Relaxed crystal structures

AlSCl7 (Pc), relaxed in r2SCAN+rVV10:
{"group": "Pc", "cell": {"a": 6.267, "b": 6.188, "c": 12.851, "beta": 102.17}, "sites": [["Al", "2a", 0, 0.0087, 0], ["S", "2a", 0.327, 0.4279, 0.1672], ["Cl", "2a", 0.2313, 0.3683, 0.7697], ["Cl", "2a", 0.3299, 0.0928, 0.9932], ["Cl", "2a", 0.4998, 0.2114, 0.2671], ["Cl", "2a", 0.5638, 0.4087, 0.6177], ["Cl", "2a", 0.7819, 0.1582, 0.8699], ["Cl", "2a", 0.9391, 0.1214, 0.149], ["Cl", "2a", 0.9667, 0.3363, 0.4912]]}

Be4AlC2N (P63mc), relaxed in r2SCAN+rVV10:
{"group": "P6_3mc", "cell": {"a": 3.055, "c": 15.253}, "sites": [["N", "2a", 0, 0, 0], ["Be", "2b", "1/3", "2/3", 0.0223], ["Be", "2a", 0, 0, 0.1101], ["C", "2b", "1/3", "2/3", 0.1532], ["Be", "2b", "1/3", "2/3", 0.6909], ["Be", "2b", "1/3", "2/3", 0.2733], ["C", "2b", "1/3", "2/3", 0.8176], ["Al", "2a", 0, 0, 0.3808]]}

Be3Al2C3 (P63/mmc), relaxed in r2SCAN+rVV10:
{"group": "P6_3/mmc", "cell": {"a": 3.135, "c": 16.597}, "sites": [["C", "2b", 0, 0, 0.25], ["Be", "2c", "1/3", "2/3", 0.25], ["Al", "4e", 0, 0, 0.136], ["C", "4f", "1/3", "2/3", 0.075], ["Be", "4f", "1/3", "2/3", 0.9629]]}

Be3Al2C3 (C2/c), no spin, relaxed in r2SCAN+rVV10:
{"group": "C2/c", "cell": {"a": 9.6, "b": 5.553, "c": 16.069, "beta": 89.54}, "sites": [["C", "4e", 0, 0.0135, 0.25], ["C", "8f", 0.343, 0.9883, 0.2479], ["Be", "4e", 0, 0.333, 0.25], ["Al", "8f", 0.3309, 0.3284, 0.2506], ["Al", "8f", -0.0012, 0.0086, 0.1298], ["Be", "8f", 0.3401, -0.0103, 0.1352], ["Al", "8f", 0.6603, -0.0065, 0.131], ["C", "8f", 0.9966, 0.3355, 0.075], ["C", "8f", 0.3316, 0.3324, 0.0782], ["C", "8f", 0.6683, 0.3336, 0.0794], ["Be", "8f", 0.013, 0.3393, 0.962], ["Be", "8f", 0.3222, 0.3499, 0.962], ["Be", "8f", 0.6655, 0.3129, 0.9625]]}

Be3Al2C3 (R-3m), relaxed in r2SCAN+rVV10:
{"group": "R-3m", "cell": {"a": 3.216, "c": 47.348}, "sites": [["C", "6c", 0, 0, 0.6937], ["Al", "6c", 0, 0, 0.6473], ["Al", "6c", 0, 0, 0.734], ["C", "6c", 0, 0, 0.4217], ["Be", "6c", 0, 0, 0.1019], ["Be", "6c", 0, 0, 0.4606], ["C", "6c", 0, 0, 0.1406], ["Be", "6c", 0, 0, 0.8206]]}

Be9Al2SiC7 (R3m), relaxed in r2SCAN+rVV10:
{"group": "R3m", "cell": {"a": 3.097, "c": 54.791}, "sites": [["C", "3a", 0, 0, 0], ["Be", "3a", 0, 0, 0.3323], ["Al", "3a", 0, 0, 0.0342], ["C", "3a", 0, 0, 0.3864], ["Be", "3a", 0, 0, 0.7309], ["Be", "3a", 0, 0, 0.4202], ["C", "3a", 0, 0, 0.7652], ["Be", "3a", 0, 0, 0.1097], ["Be", "3a", 0, 0, 0.799], ["C", "3a", 0, 0, 0.1439], ["Be", "3a", 0, 0, 0.4885], ["Be", "3a", 0, 0, 0.1778], ["C", "3a", 0, 0, 0.5227], ["Be", "3a", 0, 0, 0.8673], ["Be", "3a", 0, 0, 0.5565], ["C", "3a", 0, 0, 0.9015], ["Al", "3a", 0, 0, 0.2531], ["C", "3a", 0, 0, 0.2886], ["Si", "3a", 0, 0, 0.9667]]}

Ca3Al2As4 (Pnnm), relaxed in r2SCAN+rVV10:
{"group": "Pnnm", "cell": {"a": 6.639, "b": 15.636, "c": 4.112}, "sites": [["Ca", "2a", 0, 0, 0], ["Ca", "4g", 0.7143, 0.1993, 0], ["Al", "4g", 0.8734, 0.4173, 0], ["As", "4g", 0.7603, 0.568, 0], ["As", "4g", 0.2525, 0.1629, 0]]}

Ca3Al2As4 (C2/m), relaxed in r2SCAN+rVV10:
{"group": "C2/m", "cell": {"a": 15.729, "b": 4.115, "c": 6.582, "beta": 91.11}, "sites": [["Ca", "2a", 0, 0, 0], ["Ca", "4i", 0.1981, 0, 0.738], ["Al", "4i", 0.5833, 0, 0.3753], ["As", "4i", 0.5672, 0, 0.7426], ["As", "4i", 0.1633, 0, 0.2569]]}
